Relaxed crystal structures

BaSbSe2F (P-1), relaxed in r2SCAN+rVV10:
{"group": "P-1", "cell": {"a": 6.23, "b": 6.332, "c": 13.815, "alpha": 85.1, "beta": 85.35, "gamma": 89.83}, "sites": [["Ba", "2i", 0.228, 0.476, 0.1078], ["Ba", "2i", 0.272, 0.0154, 0.8935], ["Sb", "2i", 0.2351, 0.9694, 0.3745], ["Sb", "2i", 0.2696, 0.621, 0.6253], ["Se", "2i", 0.1554, 0.3748, 0.3823], ["Se", "2i", 0.2114, 0.957, 0.1945], ["Se", "2i", 0.2876, 0.5282, 0.8044], ["Se", "2i", 0.3372, 0.03, 0.6284], ["F", "2i", -0.0001, 0.7511, 0.0016], ["F", "2i", 0.5003, 0.746, 0.0018]]}

CdSbS2Br (C2/m), relaxed in r2SCAN+rVV10:
{"group": "C2/m", "cell": {"a": 12.91, "b": 3.931, "c": 9.667, "beta": 91.53}, "sites": [["Cd", "2a", 0, 0, 0], ["Cd", "2c", 0, 0, 0.5], ["Sb", "4i", 0.2858, 0, 0.188], ["S", "4i", 0.084, 0, 0.7589], ["S", "4i", 0.3542, 0, 0.9493], ["Br", "4i", 0.3637, 0, 0.575]]}

Rb2TlSbBr6 (Fm-3m), relaxed in r2SCAN+rVV10:
{"group": "Fm-3m", "cell": {"a": 11.651}, "sites": [["Rb", "8c", 0.25, 0.25, 0.25], ["Tl", "4a", 0, 0, 0], ["Sb", "4b", 0.5, 0.5, 0.5], ["Br", "24e", 0.2615, 0, 0]]}
